Relaxed structures from a DFT study of V(NEtMe)4 adsorbed on α-cristobalite SiO2(101) with 4.9 single silanols per nm²

They can include metastable forms and reference structures, such as a clean host or a free molecule. Learned potentials proposed many of the starting structures, and made any amorphous part.

A slab (C12H48N4O64Si32V, net moment 1 μB), relaxed in r2SCAN+rVV10 with the first 40 atoms held:
161
Lattice="12.8567 0 0 -2.0524 12.6918 0 0 0 32" pbc="T T F"
H 7.08 2.814 5
H 3.353 5.987 5
H -0.375 9.16 5
H 8.755 12.333 5
H 1.73 0.184 5.474
H 10.859 3.357 5.474
H 7.132 6.53 5.474
H 3.405 9.703 5.474
O 5.86 1.102 6.332
O 2.133 4.275 6.332
O 11.262 7.448 6.332
O 7.535 10.621 6.332
Si 6.589 2.542 6.355
Si 2.862 5.715 6.355
Si -0.866 8.888 6.355
Si 8.264 12.061 6.355
Si 2.254 0.294 6.843
O 9.267 0.518 6.773
Si 11.383 3.467 6.843
O 5.539 3.691 6.773
Si 7.656 6.64 6.843
O 1.812 6.864 6.773
Si 3.929 9.813 6.843
O 10.941 10.037 6.773
O 0 2.816 6.898
O 9.129 5.989 6.898
O 5.402 9.162 6.898
O 1.675 12.335 6.898
Si 5.232 0.017 7.345
O 2.383 1.84 7.29
Si 1.505 3.19 7.345
O 11.512 5.013 7.29
Si 10.634 6.363 7.345
O 7.785 8.186 7.29
Si 6.907 9.536 7.345
O 4.058 11.358 7.29
O 7.806 2.577 7.414
O 4.078 5.75 7.414
O 0.351 8.923 7.414
O 9.48 12.096 7.414
Si 1.646 8.065 7.843
Si 9.105 1.717 7.855
O 10.407 2.673 7.864
Si 5.377 4.893 7.858
O 6.682 5.845 7.864
O 2.953 9.015 7.866
Si 10.782 11.239 7.852
O -0.774 12.196 7.862
O 5.256 0.659 8.824
O 1.539 3.833 8.823
O 10.643 7.004 8.826
O 6.948 10.147 8.836
O 1.392 7.481 9.325
O 8.913 1.138 9.353
O 5.185 4.345 9.368
O 10.613 10.672 9.354
O 0.065 2.171 10.218
O 9.202 5.338 10.245
O 1.771 11.669 10.239
Si 4.599 0.399 10.269
Si 0.861 3.581 10.257
Si 9.982 6.76 10.275
O 5.492 8.492 10.276
Si 6.291 9.898 10.286
O 3.573 1.595 10.62
O -0.156 4.786 10.594
O 8.973 7.966 10.635
O 5.273 11.121 10.583
Si 1.918 7.674 10.838
Si 9.384 1.342 10.891
Si 5.647 4.542 10.911
Si 11.086 10.894 10.887
O 3.381 7.022 10.985
O 10.864 0.749 11.135
O 7.121 3.933 11.148
O -0.302 10.279 11.149
O 2.065 9.234 11.229
O 9.486 2.909 11.264
O -1.651 12.463 11.258
O 5.764 0.412 11.392
Si 12.409 1.137 11.364
O 2.015 3.588 11.393
Si 8.672 4.298 11.377
O 5.737 6.091 11.351
O 11.153 6.762 11.392
Si 4.888 7.474 11.388
O 7.437 9.918 11.426
Si 1.254 10.623 11.371
Si -0.383 5.905 11.743
Si 5.029 12.226 11.739
O 8.345 0.542 11.844
Si 3.337 2.728 11.754
O 4.606 3.722 11.846
O 0.883 6.91 11.825
Si 8.789 9.096 11.792
O 10.026 10.134 11.831
O -0.225 1.844 12.82
O 8.884 4.971 12.843
O 4.987 8.218 12.812
O 1.513 11.28 12.843
H 9.796 5.079 13.143
H 2.436 11.267 13.138
O 4.673 11.462 13.136
H 0.678 1.796 13.164
O 2.985 2.022 13.182
O -0.685 5.176 13.169
H 4.985 10.55 13.216
H -0.418 4.252 13.251
H 2.708 6.133 13.307
H 8.285 7.563 13.336
O 8.701 8.427 13.261
H 3.367 1.153 13.35
H 4.55 7.794 13.651
H 2.482 8.61 13.785
H 3.991 5.272 14.174
H 6.56 4.741 14.308
C 3.161 5.969 14.29
H 6.379 6.49 14.29
C 2.641 8.3 14.829
H 2.401 5.49 14.918
C 6.681 5.644 14.919
H 0.784 7.169 14.864
N 3.652 7.232 14.859
H 5.92 9.129 14.889
H 7.752 5.745 15.14
H 3.069 9.167 15.347
H 6.538 11.481 15.301
C 1.294 7.942 15.441
H 0.649 8.823 15.452
H 6.814 2.981 15.769
H 7.399 9.208 15.83
C 6.318 9.407 15.87
N 5.886 5.607 16.131
C 6.09 10.897 16.106
H 5.023 11.126 16.137
H 5.158 2.986 16.386
V 4.733 7.026 16.444
H 1.414 7.586 16.465
C 6.199 3.193 16.644
N 5.693 8.561 16.879
H 6.539 11.223 17.046
C 6.359 4.641 17.106
H 3.371 4.658 17.131
H 7.42 4.83 17.337
H 6.502 2.506 17.437
H 1.921 5.346 17.884
N 3.619 6.603 17.864
H 5.801 4.792 18.034
C 3.017 5.287 17.95
H 7.405 8.625 18.119
C 6.309 8.684 18.186
H 3.483 8.55 18.561
H 1.974 7.645 18.654
H 6.058 9.636 18.673
C 3.064 7.569 18.799
H 5.967 7.881 18.841
H 3.266 4.776 18.888
C 3.342 7.235 20.263
H 4.414 7.128 20.441
H 2.854 6.308 20.564
H 2.966 8.032 20.907

A slab (C12H48N4O64Si32V, net moment 1 μB), relaxed in r2SCAN+rVV10 with the first 40 atoms held:
161
Lattice="12.8567 0 0 -2.0524 12.6918 0 0 0 32" pbc="T T F"
H 7.08 2.814 5
H 3.353 5.987 5
H -0.375 9.16 5
H 8.755 12.333 5
H 1.73 0.184 5.474
H 10.859 3.357 5.474
H 7.132 6.53 5.474
H 3.405 9.703 5.474
O 5.86 1.102 6.332
O 2.133 4.275 6.332
O 11.262 7.448 6.332
O 7.535 10.621 6.332
Si 6.589 2.542 6.355
Si 2.862 5.715 6.355
Si -0.866 8.888 6.355
Si 8.264 12.061 6.355
Si 2.254 0.294 6.843
O 9.267 0.518 6.773
Si 11.383 3.467 6.843
O 5.539 3.691 6.773
Si 7.656 6.64 6.843
O 1.812 6.864 6.773
Si 3.929 9.813 6.843
O 10.941 10.037 6.773
O 0 2.816 6.898
O 9.129 5.989 6.898
O 5.402 9.162 6.898
O 1.675 12.335 6.898
Si 5.232 0.017 7.345
O 2.383 1.84 7.29
Si 1.505 3.19 7.345
O 11.512 5.013 7.29
Si 10.634 6.363 7.345
O 7.785 8.186 7.29
Si 6.907 9.536 7.345
O 4.058 11.358 7.29
O 7.806 2.577 7.414
O 4.078 5.75 7.414
O 0.351 8.923 7.414
O 9.48 12.096 7.414
Si 9.105 1.718 7.853
O 10.407 2.674 7.864
Si 5.377 4.893 7.853
O 6.681 5.845 7.865
Si 1.648 8.065 7.85
O 2.954 9.017 7.865
Si 10.782 11.24 7.85
O -0.774 12.196 7.863
O 5.266 0.672 8.816
O 1.538 3.835 8.821
O 10.636 6.996 8.831
O 6.931 10.146 8.838
O 8.918 1.135 9.35
O 1.423 7.501 9.346
O 5.173 4.324 9.351
O 10.61 10.673 9.352
O 0.051 2.182 10.212
O 1.805 11.645 10.202
Si 4.6 0.392 10.251
Si 0.858 3.586 10.256
O 9.194 5.357 10.288
Si 9.988 6.771 10.291
O 5.495 8.492 10.305
Si 6.286 9.903 10.295
O 3.546 1.565 10.595
O -0.146 4.798 10.598
O 8.989 7.989 10.645
O 5.268 11.122 10.609
Si 9.393 1.348 10.885
Si 5.648 4.503 10.889
Si 1.938 7.681 10.87
Si -1.757 10.904 10.879
O 3.401 7.033 11.039
O 10.868 0.741 11.134
O 7.122 3.887 11.108
O -0.286 10.289 11.127
O 9.507 2.916 11.249
O -1.637 12.474 11.242
O 5.749 6.051 11.332
O 2.075 9.24 11.28
O 5.76 0.43 11.377
Si 12.411 1.141 11.357
O 2.014 3.57 11.389
Si 8.659 4.284 11.385
O 11.167 6.775 11.397
Si 4.925 7.447 11.414
O 7.448 9.943 11.419
Si 1.267 10.634 11.357
Si 3.328 2.695 11.736
Si 5.026 12.253 11.739
O 8.347 0.56 11.838
O 4.606 3.68 11.82
Si -0.374 5.911 11.755
O 0.896 6.911 11.842
Si 8.8 9.127 11.793
O 10.05 10.148 11.838
O -0.22 1.84 12.817
O 1.508 11.357 12.803
O 8.804 4.911 12.877
O 5.099 8.138 12.855
H 2.425 11.332 13.118
H 0.686 1.797 13.153
O 2.991 1.971 13.159
H 9.698 5.094 13.191
O -0.684 5.177 13.175
O 4.65 11.537 13.157
H 3.306 1.065 13.267
H -0.428 4.251 13.254
O 8.703 8.482 13.274
H 5.046 10.674 13.326
H 8.05 7.788 13.407
H 2.869 6.235 13.533
H 5.06 7.574 13.732
H 4.97 4.956 13.958
H 2.551 4.646 14.225
H 6.978 6.058 14.2
H 3.261 8.976 14.283
C 2.992 5.624 14.428
H 1.572 8.586 14.562
H 6.187 9.4 14.69
C 4.455 5.455 14.788
C 2.451 9.067 15.012
N 5.16 6.719 15.067
H 2.218 10.133 15.142
H 2.424 6.096 15.232
C 6.597 6.442 15.157
H 7.15 7.344 15.428
H 5.968 10.979 15.482
C 6.357 9.959 15.614
H 4.559 4.782 15.653
H 7.445 10.03 15.732
H 6.817 5.674 15.91
H 0.022 8.512 16.297
N 2.825 8.457 16.274
V 4.562 7.851 16.524
N 5.727 9.289 16.735
H 0.611 7.044 17.081
C 0.529 8.128 17.183
C 1.907 8.761 17.36
H 1.792 9.853 17.453
H 2.765 5.983 17.693
H 5.274 11.073 17.745
H 7.765 10.82 17.902
N 4.662 6.799 18.044
H -0.1 8.346 18.048
C 5.717 10.085 17.952
H 6.681 7.171 18.325
H 2.352 8.411 18.295
H 3.921 4.857 18.424
C 3.583 5.902 18.412
C 7.098 10.276 18.572
H 6.187 5.527 18.72
H 5.06 9.593 18.676
C 5.889 6.584 18.797
H 7.558 9.311 18.797
H 3.174 6.13 19.404
H 7.023 10.845 19.5
C 5.781 6.966 20.27
H 5.494 8.014 20.378
H 5.043 6.355 20.792
H 6.742 6.822 20.768

A slab (C12H48N4O64Si32V, net moment 1 μB), relaxed in r2SCAN+rVV10 with the first 40 atoms held:
161
Lattice="12.8567 0 0 -2.0524 12.6918 0 0 0 32" pbc="T T F"
H 7.08 2.814 5
H 3.353 5.987 5
H -0.375 9.16 5
H 8.755 12.333 5
H 1.73 0.184 5.474
H 10.859 3.357 5.474
H 7.132 6.53 5.474
H 3.405 9.703 5.474
O 5.86 1.102 6.332
O 2.133 4.275 6.332
O 11.262 7.448 6.332
O 7.535 10.621 6.332
Si 6.589 2.542 6.355
Si 2.862 5.715 6.355
Si -0.866 8.888 6.355
Si 8.264 12.061 6.355
Si 2.254 0.294 6.843
O 9.267 0.518 6.773
Si 11.383 3.467 6.843
O 5.539 3.691 6.773
Si 7.656 6.64 6.843
O 1.812 6.864 6.773
Si 3.929 9.813 6.843
O 10.941 10.037 6.773
O 0 2.816 6.898
O 9.129 5.989 6.898
O 5.402 9.162 6.898
O 1.675 12.335 6.898
Si 5.232 0.017 7.345
O 2.383 1.84 7.29
Si 1.505 3.19 7.345
O 11.512 5.013 7.29
Si 10.634 6.363 7.345
O 7.785 8.186 7.29
Si 6.907 9.536 7.345
O 4.058 11.358 7.29
O 7.806 2.577 7.414
O 4.078 5.75 7.414
O 0.351 8.923 7.414
O 9.48 12.096 7.414
Si 9.108 1.72 7.849
Si 10.78 11.238 7.848
O 10.407 2.677 7.863
Si 5.377 4.892 7.857
O 6.68 5.846 7.864
Si 1.648 8.065 7.85
O 2.954 9.017 7.865
O -0.775 12.194 7.863
O 5.269 0.645 8.83
O 1.528 3.838 8.82
O 10.636 6.997 8.828
O 6.926 10.157 8.834
O 8.937 1.136 9.343
O 1.423 7.5 9.346
O 10.59 10.655 9.341
O 5.184 4.334 9.364
O 0.065 2.173 10.221
O 1.758 11.645 10.215
Si 4.601 0.367 10.267
Si 0.858 3.586 10.26
O 9.184 5.37 10.297
Si 9.985 6.777 10.286
O 5.473 8.51 10.287
Si 6.277 9.919 10.289
O 3.58 1.574 10.606
O -0.152 4.79 10.614
O 8.983 7.994 10.628
O 5.267 11.134 10.625
Si 9.41 1.371 10.873
Si 5.656 4.513 10.905
Si 1.934 7.675 10.871
Si 11.086 10.876 10.866
O 3.4 7.033 11.039
O 10.875 0.746 11.146
O 7.129 3.895 11.13
O -0.309 10.238 11.098
O 9.534 2.938 11.23
O -1.634 12.446 11.218
O 5.759 6.069 11.331
O 2.078 9.236 11.282
O 5.737 0.346 11.414
Si 12.428 1.12 11.355
O 2.026 3.579 11.379
Si 8.669 4.293 11.399
O 11.168 6.79 11.387
Si 4.923 7.448 11.387
O 7.435 9.928 11.415
Si 1.234 10.612 11.355
Si 3.338 2.706 11.738
O 8.335 0.624 11.818
O 4.611 3.698 11.84
Si -0.384 5.917 11.757
O 0.898 6.901 11.842
Si 8.787 9.114 11.788
O 10.033 10.14 11.838
Si 5.061 12.255 11.782
O -0.183 1.782 12.825
O 1.424 11.314 12.818
O 8.825 4.898 12.897
O 5.123 8.057 12.881
H 4.95 8.993 13.034
H 0.735 1.773 13.134
O 2.962 1.981 13.152
H 9.725 5.063 13.21
O -0.733 5.213 13.18
H 2.302 11.232 13.212
O 4.885 11.53 13.214
H 3.315 1.094 13.294
H -0.395 4.328 13.349
O 8.68 8.458 13.263
H 7.8 11.682 13.341
H 8 7.792 13.402
H 5.843 1.56 13.574
H 5.508 11.806 13.96
H 10.1 0.525 14.154
H 7.227 2.461 14.215
H 10.101 11.934 14.289
C 7.959 12.14 14.328
C 6.25 2.045 14.471
H 10.943 2.8 14.509
H 6.652 9.875 14.626
H 5.587 2.884 14.715
H 9.279 10.505 14.901
C 9.264 11.595 14.902
H 2.796 12.53 14.891
N 6.779 11.917 15.171
C 11.189 3.085 15.534
C 6.591 10.511 15.52
N 6.371 1.104 15.571
H 3.708 1.957 15.63
H 12.268 2.976 15.671
H 10.94 4.138 15.674
C 5.161 0.344 15.821
H 8.614 4.227 15.838
H 9.43 11.941 15.925
H 5.611 10.367 15.977
V 8.033 0.611 16.24
H 7.347 10.146 16.226
C 3.996 1.184 16.343
N 9.001 2.198 16.309
H 10.802 1.17 16.425
H 3.125 0.55 16.52
C 10.438 2.197 16.521
H 3.338 12.244 16.541
C 8.384 3.479 16.606
H 7.301 3.375 16.65
H 4.261 1.671 17.283
H 10.667 2.521 17.549
H 8.732 3.87 17.573
H 7.639 11.801 17.856
N 5.747 12.658 17.972
H 6.123 1.138 18.396
H 6.034 9.992 18.546
C 6.869 11.988 18.613
C 6.827 0.485 18.911
C 6.492 10.664 19.273
H 4.197 12.377 19.391
H 7.322 12.653 19.366
H 7.311 1.069 19.708
H 7.38 10.178 19.682
H 5.788 10.814 20.092

A slab (C12H48N4O64Si32V, net moment 1 μB), relaxed in r2SCAN+rVV10 with the first 40 atoms held:
161
Lattice="12.8567 0 0 -2.0524 12.6918 0 0 0 32" pbc="T T F"
H 7.08 2.814 5
H 3.353 5.987 5
H -0.375 9.16 5
H 8.755 12.333 5
H 1.73 0.184 5.474
H 10.859 3.357 5.474
H 7.132 6.53 5.474
H 3.405 9.703 5.474
O 5.86 1.102 6.332
O 2.133 4.275 6.332
O 11.262 7.448 6.332
O 7.535 10.621 6.332
Si 6.589 2.542 6.355
Si 2.862 5.715 6.355
Si -0.866 8.888 6.355
Si 8.264 12.061 6.355
Si 2.254 0.294 6.843
O 9.267 0.518 6.773
Si 11.383 3.467 6.843
O 5.539 3.691 6.773
Si 7.656 6.64 6.843
O 1.812 6.864 6.773
Si 3.929 9.813 6.843
O 10.941 10.037 6.773
O 0 2.816 6.898
O 9.129 5.989 6.898
O 5.402 9.162 6.898
O 1.675 12.335 6.898
Si 5.232 0.017 7.345
O 2.383 1.84 7.29
Si 1.505 3.19 7.345
O 11.512 5.013 7.29
Si 10.634 6.363 7.345
O 7.785 8.186 7.29
Si 6.907 9.536 7.345
O 4.058 11.358 7.29
O 7.806 2.577 7.414
O 4.078 5.75 7.414
O 0.351 8.923 7.414
O 9.48 12.096 7.414
Si 9.107 1.719 7.849
Si 10.783 11.241 7.847
O 10.406 2.677 7.863
Si 5.376 4.89 7.851
O 6.679 5.846 7.865
Si 1.651 8.063 7.851
O 2.952 9.021 7.864
O -0.774 12.198 7.862
O 5.248 0.666 8.821
O 1.534 3.843 8.817
O 10.623 6.991 8.835
O 6.918 10.163 8.834
O 8.934 1.122 9.339
O 5.168 4.298 9.338
O 1.46 7.478 9.345
O 10.616 10.674 9.348
O 0.045 2.208 10.225
O 1.757 11.687 10.237
Si 4.579 0.42 10.262
Si 0.851 3.612 10.253
O 9.175 5.387 10.332
Si 9.976 6.793 10.302
O 5.467 8.512 10.275
Si 6.26 9.924 10.286
O 3.552 1.616 10.607
O -0.159 4.824 10.582
O 8.998 8.029 10.648
O 5.246 11.14 10.623
Si 9.408 1.359 10.87
Si 5.663 4.498 10.868
Si 1.948 7.686 10.877
Si -1.76 10.924 10.873
O 10.877 0.748 11.148
O 7.125 3.858 11.084
O 3.413 7.063 11.118
O 9.527 2.928 11.211
O 5.798 6.064 11.232
O 2.07 9.254 11.237
O -0.306 10.284 11.151
O -1.617 12.495 11.221
O 5.742 0.445 11.386
Si 12.421 1.154 11.364
O 2.007 3.616 11.384
Si 8.652 4.277 11.396
O 11.165 6.803 11.402
Si 4.96 7.435 11.381
O 7.413 9.942 11.419
Si 1.251 10.636 11.369
Si 3.326 2.752 11.743
Si -0.379 5.928 11.748
Si 5.018 12.287 11.743
O 8.346 0.584 11.815
O 4.606 3.733 11.828
O 0.895 6.922 11.838
Si 8.784 9.159 11.798
O 10.014 10.212 11.828
O -0.201 1.83 12.833
O 1.497 11.29 12.841
O 8.761 4.829 12.913
O 5.163 8.056 12.872
H 0.712 1.799 13.156
O 2.955 2.058 13.17
H 9.633 5.081 13.236
O -0.689 5.191 13.166
O 8.602 8.488 13.249
H 2.413 11.275 13.156
O 4.654 11.626 13.188
H -0.413 4.272 13.258
H 6.037 7.942 13.263
H 3.39 1.232 13.407
H -1.365 8.568 13.37
H 8.091 11.754 13.393
H 5.216 10.918 13.519
H 9.218 8.766 13.973
H 9.777 1.444 14.093
H 0.999 8.677 14.225
H -0.981 10.07 14.191
H 6.772 9.976 14.339
H 9.434 12.414 14.318
C -1.13 8.998 14.356
C 8.389 12.102 14.394
H -0.054 12.401 14.608
H 8.517 0.394 14.728
H 10.234 6.833 14.661
C 9.584 0.616 14.778
H 0.12 7.276 14.823
C 0.166 8.365 14.857
N 10.587 8.831 15.26
N 8.311 11.002 15.349
C 7.032 10.328 15.351
C 10.312 7.434 15.577
C 0.253 12.603 15.636
H 6.223 10.976 15.716
H 1.336 12.476 15.701
H 9.82 0.951 15.79
H 2.076 0.951 15.874
H 0.385 8.664 15.885
H 7.064 9.447 15.996
H 9.37 7.351 16.119
H 11.1 6.986 16.194
V 9.8 10.28 16.213
H 12.619 1.105 16.264
H -0.144 10.62 16.358
N 10.956 11.717 16.483
C -0.456 11.64 16.586
C 12.472 0.281 16.976
H 11.399 0.191 17.149
H -0.139 11.851 17.621
H 0.089 0.569 17.925
N 9.253 9.619 17.866
H 7.596 10.858 18.008
H 11.104 8.658 18.071
H 6.799 8.495 18.35
C 8.151 10.162 18.642
C 10.211 8.876 18.662
H 9.809 7.914 19.004
C 7.2 9.092 19.172
H 8.544 10.747 19.49
H 10.523 9.444 19.55
H 6.365 9.554 19.701
H 7.701 8.417 19.867

A slab (C12H48N4O64Si32V, net moment 1 μB), relaxed in r2SCAN+rVV10 with the first 40 atoms held:
161
Lattice="12.8567 0 0 -2.0524 12.6918 0 0 0 32" pbc="T T F"
H 7.08 2.814 5
H 3.353 5.987 5
H -0.375 9.16 5
H 8.755 12.333 5
H 1.73 0.184 5.474
H 10.859 3.357 5.474
H 7.132 6.53 5.474
H 3.405 9.703 5.474
O 5.86 1.102 6.332
O 2.133 4.275 6.332
O 11.262 7.448 6.332
O 7.535 10.621 6.332
Si 6.589 2.542 6.355
Si 2.862 5.715 6.355
Si -0.866 8.888 6.355
Si 8.264 12.061 6.355
Si 2.254 0.294 6.843
O 9.267 0.518 6.773
Si 11.383 3.467 6.843
O 5.539 3.691 6.773
Si 7.656 6.64 6.843
O 1.812 6.864 6.773
Si 3.929 9.813 6.843
O 10.941 10.037 6.773
O 0 2.816 6.898
O 9.129 5.989 6.898
O 5.402 9.162 6.898
O 1.675 12.335 6.898
Si 5.232 0.017 7.345
O 2.383 1.84 7.29
Si 1.505 3.19 7.345
O 11.512 5.013 7.29
Si 10.634 6.363 7.345
O 7.785 8.186 7.29
Si 6.907 9.536 7.345
O 4.058 11.358 7.29
O 7.806 2.577 7.414
O 4.078 5.75 7.414
O 0.351 8.923 7.414
O 9.48 12.096 7.414
Si 9.102 1.719 7.847
Si 5.379 4.893 7.85
O 10.409 2.67 7.866
O 6.681 5.849 7.863
Si 1.651 8.065 7.852
O 2.953 9.02 7.863
Si 10.779 11.238 7.855
O -0.775 12.193 7.864
O 5.259 0.672 8.817
O 10.672 7.013 8.82
O 6.943 10.18 8.822
O 1.503 3.763 8.857
O 8.864 1.145 9.335
O 5.192 4.329 9.349
O 1.469 7.493 9.353
O 10.589 10.667 9.355
Si 4.571 0.421 10.249
O 9.257 5.3 10.2
O 5.474 8.514 10.217
O 1.72 11.702 10.185
Si 0.883 3.559 10.336
Si 10.006 6.734 10.257
Si 6.268 9.925 10.257
O 0.062 2.17 10.421
O 3.57 1.635 10.6
O -0.1 4.807 10.645
O 8.952 7.91 10.599
O 5.251 11.13 10.594
Si 9.37 1.331 10.857
Si 5.687 4.546 10.876
Si 1.946 7.723 10.885
Si 11.052 10.858 10.897
O 10.82 0.661 11.039
O 7.161 3.933 11.097
O 3.414 7.109 11.144
O -0.321 10.266 11.134
O 2.069 9.295 11.236
O 9.52 2.89 11.257
Si 8.71 4.284 11.345
O 5.804 6.112 11.257
Si 1.225 10.667 11.337
O -1.725 12.405 11.334
O 5.725 0.4 11.382
O 2.064 3.592 11.443
O 11.157 6.768 11.395
Si 4.963 7.483 11.367
O 7.424 9.923 11.391
Si 12.327 1.084 11.475
Si 8.736 9.041 11.739
Si 5.001 12.248 11.737
O 8.306 0.576 11.822
Si 3.404 2.742 11.78
O 4.648 3.773 11.833
Si -0.361 5.939 11.771
O 0.89 6.964 11.848
O 10.018 10.02 11.824
O 8.922 5.007 12.793
O 5.196 8.187 12.822
O 1.463 11.384 12.783
O 12.427 1.694 12.957
H 2.379 11.422 13.091
H 3.092 1.085 13.238
O 3.306 2.023 13.225
H 9.806 4.925 13.175
O -0.705 5.259 13.21
H 6.102 8.142 13.158
O 8.392 8.324 13.164
O 4.682 11.518 13.159
H 8.726 7.428 13.288
H 4.982 10.607 13.26
H -0.191 4.492 13.486
H 7.847 12.53 13.491
H 12.02 1.208 13.759
H 9.055 1.93 13.938
H 10.499 2.942 14.037
H -1.249 10.088 13.959
H 9.037 11.328 14.005
H -1.204 11.839 14.085
C 8.375 12.121 14.357
C 9.724 2.45 14.626
C -0.983 10.913 14.63
H 0.099 10.876 14.798
H 1.187 1.262 14.874
H 1.65 3.672 14.889
H 7.617 11.671 15.015
N 11.209 0.456 15.052
H 9.136 3.211 15.142
H -1.279 8.176 15.183
H 0.024 3.332 15.532
C 10.343 1.494 15.637
C 1.096 3.218 15.714
C 1.454 1.739 15.823
H 2.543 1.628 15.929
H 9.989 8.392 15.924
N -1.72 10.865 15.877
C 11.063 8.391 16.12
H 9.541 1.016 16.219
H 10.947 2.071 16.347
V 10.335 12.446 16.425
H 1.344 3.762 16.627
C -1.357 9.732 16.71
H 11.291 7.58 16.814
N 0.774 1.051 16.913
H -0.267 9.717 16.869
H 8.641 10.225 16.959
H 11.038 9.866 17.692
C 8.438 10.811 17.857
H 7.364 11.047 17.875
N 9.24 12.021 17.854
H 2.472 0.926 18.165
C 1.414 1.223 18.197
H 1.378 2.268 18.535
H 11.479 1.202 18.724
H 8.65 10.174 18.725
H 9.858 0.521 18.819
C 10.928 0.274 18.898
H 0.916 0.614 18.953
C 9.166 12.46 20.309
H 10.215 12.177 20.41
H 8.556 11.591 20.558
H 10.999 0.547 21.042

The free adsorbate (C12H32N4V, net moment 1 μB), relaxed in r2SCAN+rVV10:
49
C12H32N4V
V 0.143 -0.098 -0.198
C -3.195 1.221 -1.345
C -1.749 1.381 -1.809
N -0.943 0.177 -1.695
C -1.378 -0.897 -2.565
H -3.747 0.516 -1.968
H -3.22 0.858 -0.315
H -3.718 2.179 -1.386
H -1.27 2.166 -1.216
H -1.739 1.726 -2.856
H -0.682 -1.734 -2.502
H -2.377 -1.277 -2.316
H -1.411 -0.557 -3.611
C 1.777 -3.85 0.142
C 1.892 -2.359 0.454
N 1.312 -1.506 -0.57
C 2.046 -1.519 -1.82
H 2.173 -4.442 0.969
H 2.336 -4.118 -0.755
H 0.733 -4.129 -0.012
H 1.382 -2.149 1.398
H 2.954 -2.104 0.601
H 1.653 -0.753 -2.493
H 1.967 -2.482 -2.341
H 3.116 -1.316 -1.663
C 1.305 3.837 -0.603
C 1.581 2.36 -0.876
N 1.087 1.473 0.164
C 1.773 1.63 1.432
H 0.237 4.006 -0.452
H 1.832 4.187 0.286
H 1.635 4.447 -1.445
H 2.667 2.219 -1.008
H 1.108 2.073 -1.819
H 1.501 0.816 2.106
H 1.512 2.571 1.933
H 2.866 1.615 1.306
C -1.204 0.165 3.669
C -1.475 0.445 2.193
N -0.889 -0.537 1.298
C -1.51 -1.844 1.383
H -1.618 0.963 4.289
H -1.659 -0.773 3.99
H -0.131 0.104 3.858
H -1.073 1.427 1.931
H -2.566 0.495 2.036
H -1.144 -2.484 0.577
H -1.286 -2.352 2.33
H -2.605 -1.778 1.293
